Relaxed structures from a DFT study of one Rh atom on free-standing pristine monolayer h-BN, at 4% biaxial tension

They can include metastable forms and reference structures, such as a clean host or a free molecule. Learned potentials proposed many of the starting structures, and made any amorphous part.

A slab (B36N36Rh, net moment 3 μB), relaxed in r2SCAN+rVV10:
73
Lattice="15.5963 0 0 -7.7981 13.5068 0 0 0 14" pbc="T T F"
N 14.266 0.767 6.016
N 1.308 0.747 6.085
N 3.897 0.753 6.088
N 6.49 0.754 6.087
N 9.084 0.755 6.086
N 11.677 0.756 6.081
B 2.598 1.504 6.092
B 5.192 1.505 6.088
B 7.787 1.506 6.086
B 10.38 1.507 6.083
B 12.958 1.522 6.067
N -0.007 3.03 6.103
N 2.592 3.007 6.097
N 5.19 3.006 6.09
N 7.787 3.007 6.087
N 10.384 3.008 6.084
N 12.981 3.015 6.078
B -1.305 3.766 6.087
B 1.29 3.765 6.097
B 3.889 3.757 6.093
B 6.488 3.757 6.089
B 9.085 3.758 6.085
B 11.682 3.763 6.082
N -1.31 5.264 6.086
N 1.292 5.264 6.092
N 3.89 5.258 6.092
N 6.488 5.257 6.089
N 9.087 5.258 6.086
N 11.686 5.261 6.084
B -2.609 6.011 6.084
B -0.008 6.012 6.089
B 2.59 6.01 6.091
B 5.188 6.008 6.091
B 7.787 6.008 6.088
B 10.387 6.009 6.085
N -2.608 7.509 6.085
N -0.01 7.511 6.088
N 2.589 7.509 6.091
N 5.188 7.507 6.092
N 7.789 7.507 6.088
N 10.389 7.507 6.085
B -3.907 8.257 6.084
B -1.308 8.259 6.086
B 1.29 8.259 6.089
B 3.888 8.257 6.091
B 6.488 8.259 6.091
B 9.09 8.256 6.085
N -3.904 9.756 6.082
N -1.308 9.759 6.085
N 1.288 9.759 6.089
N 3.885 9.755 6.093
N 6.489 9.756 6.094
N 9.094 9.753 6.083
B -5.203 10.504 6.079
B -2.606 10.508 6.083
B -0.009 10.509 6.087
B 2.587 10.507 6.09
B 5.183 10.506 6.099
B 7.794 10.502 6.085
N -5.197 12.004 6.076
N -2.604 12.009 6.084
N -0.01 12.01 6.086
N 2.584 12.008 6.089
N 5.171 11.997 6.109
N 7.805 11.996 6.075
B -6.494 12.751 6.077
B -3.902 12.758 6.081
B -1.307 12.76 6.085
B 1.288 12.76 6.086
B 3.885 12.752 6.091
B -0.003 1.523 6.169
B 6.481 12.746 6.171
Rh 14.913 0.412 7.984

A slab (B36N36Rh, net moment 3 μB), relaxed in r2SCAN+rVV10:
73
Lattice="15.5963 0 0 -7.7981 13.5068 0 0 0 14" pbc="T T F"
N 1.309 0.757 6.016
N 3.899 0.746 6.078
N 6.491 0.745 6.084
N 9.085 0.745 6.085
N 11.678 0.743 6.084
N 14.265 0.738 6.077
B 2.618 1.512 6.066
B 5.196 1.497 6.081
B 7.789 1.496 6.085
B 10.383 1.495 6.085
B 12.977 1.494 6.086
N -0.014 3.019 6.107
N 2.595 3.005 6.079
N 5.191 2.998 6.083
N 7.788 2.997 6.086
N 10.385 2.997 6.088
N 12.983 2.998 6.094
B 6.49 3.748 6.085
B 9.088 3.747 6.087
B 11.687 3.747 6.091
B -1.311 3.754 6.098
B 1.284 3.755 6.089
B 3.893 3.753 6.082
N 6.489 5.248 6.086
N 9.087 5.248 6.089
N 11.686 5.248 6.091
N -1.312 5.254 6.092
N 1.29 5.253 6.087
N 3.89 5.251 6.085
B -2.611 6 6.09
B -0.012 6.001 6.089
B 2.589 6 6.085
B 5.189 5.999 6.085
B 7.788 5.998 6.087
B 10.387 5.998 6.09
N -2.61 7.499 6.09
N -0.011 7.501 6.088
N 2.588 7.499 6.085
N 5.187 7.497 6.086
N 7.787 7.498 6.089
N 10.387 7.498 6.091
B -3.908 8.247 6.09
B -1.31 8.249 6.088
B 1.288 8.249 6.085
B 3.887 8.247 6.084
B 6.486 8.246 6.086
B 9.087 8.249 6.091
N -3.905 9.744 6.091
N -1.309 9.748 6.087
N 1.288 9.749 6.085
N 3.884 9.747 6.083
N 6.482 9.744 6.086
N 9.087 9.747 6.095
B -5.203 10.496 6.096
B -2.607 10.497 6.088
B -0.011 10.499 6.085
B 2.585 10.498 6.082
B 5.182 10.495 6.08
B 7.782 10.493 6.089
N -5.19 11.986 6.103
N -2.604 11.998 6.085
N -0.011 12 6.084
N 2.584 11.999 6.082
N 5.176 11.994 6.075
N 7.771 11.988 6.082
B -3.904 12.742 6.087
B -1.308 12.75 6.084
B 3.881 12.749 6.079
B 6.472 12.743 6.076
B 1.287 12.75 6.083
B -0.019 1.51 6.171
B -6.498 12.737 6.169
Rh 0.677 0.382 7.984

A slab (B36N36Rh, net moment 3 μB), relaxed in r2SCAN+rVV10:
73
Lattice="15.5963 0 0 -7.7981 13.5068 0 0 0 14" pbc="T T F"
N -0.03 2.998 6.015
N 1.306 0.723 6.085
N 3.901 0.729 6.075
N 6.494 0.733 6.081
N 9.088 0.734 6.083
N 11.681 0.732 6.084
N 14.267 0.72 6.101
B 2.606 1.478 6.076
B 5.197 1.483 6.078
B 7.791 1.485 6.082
B 10.385 1.484 6.082
B 12.981 1.476 6.085
N 2.611 2.98 6.074
N 5.198 2.984 6.082
N 7.791 2.986 6.083
N 10.384 2.986 6.083
N 12.977 2.987 6.076
B 3.899 3.735 6.083
B 6.492 3.736 6.084
B 9.087 3.737 6.083
B 11.68 3.738 6.08
B -1.338 3.753 6.065
N -1.315 5.245 6.08
N 3.892 5.239 6.093
N 6.49 5.238 6.087
N 9.087 5.238 6.085
N 11.684 5.239 6.082
N 1.293 5.259 6.108
B -2.614 5.994 6.083
B -0.004 5.996 6.09
B 2.591 5.995 6.098
B 5.189 5.988 6.089
B 7.788 5.988 6.086
B 10.385 5.989 6.084
N -2.611 7.491 6.086
N -0.01 7.494 6.088
N 2.592 7.495 6.092
N 5.19 7.489 6.09
N 7.788 7.489 6.089
N 10.387 7.489 6.087
B -3.91 8.24 6.086
B -1.309 8.241 6.085
B 1.292 8.242 6.089
B 3.89 8.241 6.09
B 6.489 8.239 6.09
B 9.087 8.239 6.088
N -3.907 9.738 6.087
N -1.308 9.74 6.086
N 1.29 9.741 6.088
N 3.889 9.74 6.089
N 6.488 9.739 6.091
N 9.089 9.739 6.09
B -5.207 10.487 6.088
B -2.607 10.488 6.085
B -0.008 10.49 6.086
B 2.59 10.49 6.088
B 5.188 10.488 6.09
B 7.788 10.49 6.092
N -5.203 11.985 6.088
N -2.605 11.988 6.084
N -0.008 11.99 6.085
N 2.588 11.989 6.087
N 5.184 11.985 6.09
N 7.789 11.988 6.097
B -6.502 12.734 6.092
B -3.903 12.736 6.081
B -1.306 12.739 6.082
B 1.29 12.74 6.084
B 3.887 12.738 6.087
B 6.482 12.736 6.096
B -0.021 1.471 6.168
B 1.299 3.75 6.17
Rh 0.59 2.613 7.985

A slab (B36N36Rh, net moment 3 μB), relaxed in r2SCAN+rVV10:
73
Lattice="15.5963 0 0 -7.7981 13.5068 0 0 0 14" pbc="T T F"
N 1.289 0.722 6.016
N 3.911 0.737 6.106
N 6.495 0.744 6.091
N 9.088 0.745 6.09
N 11.68 0.744 6.091
N 14.264 0.737 6.103
B 5.196 1.493 6.097
B 7.79 1.496 6.09
B 10.385 1.496 6.09
B 12.979 1.492 6.097
N -0.013 3.017 6.082
N 2.594 3.018 6.077
N 5.191 2.998 6.094
N 7.789 2.997 6.091
N 10.386 2.997 6.091
N 12.984 2.998 6.096
B 6.489 3.747 6.091
B 9.088 3.747 6.09
B 11.687 3.747 6.091
B -1.313 3.755 6.089
B 1.29 3.765 6.076
B 3.893 3.756 6.086
N 6.489 5.249 6.088
N 9.088 5.248 6.089
N 11.686 5.249 6.089
N -1.312 5.256 6.086
N 1.29 5.262 6.075
N 3.891 5.256 6.084
B -2.611 6.001 6.087
B -0.012 6.006 6.08
B 2.591 6.006 6.079
B 5.19 6.001 6.085
B 7.788 5.997 6.087
B 10.387 5.997 6.088
N -2.61 7.501 6.086
N -0.011 7.504 6.083
N 2.59 7.505 6.082
N 5.189 7.501 6.085
N 7.788 7.498 6.086
N 10.387 7.498 6.086
B -3.909 8.248 6.085
B 6.488 8.248 6.085
B 9.088 8.246 6.085
B -1.31 8.252 6.084
B 1.29 8.253 6.083
B 3.889 8.252 6.084
N -3.907 9.747 6.085
N 6.487 9.747 6.085
N 9.088 9.746 6.083
N -1.309 9.751 6.085
N 1.29 9.752 6.085
N 3.888 9.751 6.085
B -5.206 10.493 6.083
B -2.607 10.499 6.085
B -0.009 10.501 6.086
B 2.588 10.501 6.085
B 5.186 10.499 6.084
B 7.785 10.493 6.082
N -5.205 11.992 6.079
N -2.605 11.998 6.087
N -0.008 12.001 6.088
N 2.587 12 6.088
N 5.183 11.998 6.086
N 7.784 11.992 6.079
B -6.509 12.718 6.067
B -3.899 12.752 6.089
B -1.306 12.751 6.089
B 1.289 12.752 6.088
B 3.885 12.751 6.088
B 6.478 12.752 6.088
B -0.029 1.494 6.169
B 2.607 1.496 6.171
Rh 1.283 1.464 7.983

A slab (B36N36Rh, net moment 3 μB), relaxed in r2SCAN+rVV10:
73
Lattice="15.5963 0 0 -7.7981 13.5068 0 0 0 14" pbc="T T F"
Rh -0.072 0.217 6.255
N 13.892 1.418 6.262
B -0.521 2.056 6.598
B 12.808 1.717 7.121
N -0.108 3.232 7.242
N 11.668 0.793 7.449
B 6.634 12.468 7.386
N 1.484 0.505 7.507
B 2.622 1.409 7.541
N 2.552 2.957 7.501
B 1.272 3.785 7.452
B -1.404 3.918 7.507
N 5.257 11.976 7.531
B 3.942 12.792 7.496
N 3.947 0.695 7.647
N 9.1 0.75 7.63
B 5.215 1.465 7.642
B 7.799 1.49 7.649
B 10.374 1.519 7.592
N 5.177 2.968 7.62
N 10.357 3.025 7.646
N 12.898 3.154 7.551
B 3.863 3.708 7.579
B 6.473 3.723 7.643
N 3.879 5.219 7.608
N 1.295 5.274 7.593
B -0.001 6.044 7.641
B 2.6 5.998 7.619
B 5.183 5.962 7.638
N 2.614 7.499 7.64
B 3.915 8.233 7.643
B 1.329 8.264 7.649
N 3.93 9.738 7.632
N 1.343 9.762 7.643
B 2.643 10.511 7.619
B 5.231 10.459 7.626
N 0.048 11.999 7.647
N 2.653 12.018 7.583
B 1.338 12.761 7.617
N 6.519 0.727 7.654
N 7.775 2.986 7.653
B 9.066 3.748 7.666
B 11.627 3.833 7.667
N 6.478 5.22 7.651
N 9.075 5.242 7.689
N 11.66 5.309 7.721
N -1.337 5.357 7.673
B 7.78 5.969 7.677
B 10.372 6.008 7.711
B -2.631 6.062 7.713
N -2.588 7.529 7.712
N 0.023 7.528 7.665
N 5.197 7.464 7.651
N 7.798 7.457 7.69
N 10.406 7.483 7.717
B -3.88 8.235 7.718
B 6.501 8.193 7.673
B 9.115 8.189 7.714
B -1.274 8.266 7.688
N -3.842 9.707 7.721
N 6.522 9.683 7.671
N 9.153 9.657 7.732
N -1.253 9.751 7.683
B -5.127 10.41 7.74
B 7.861 10.351 7.709
B -2.548 10.479 7.7
B 0.046 10.505 7.656
N 7.906 11.813 7.698
N -5.081 11.874 7.745
N -2.535 11.97 7.69
B -6.341 12.592 7.686
B -3.828 12.696 7.696
B -1.253 12.738 7.664
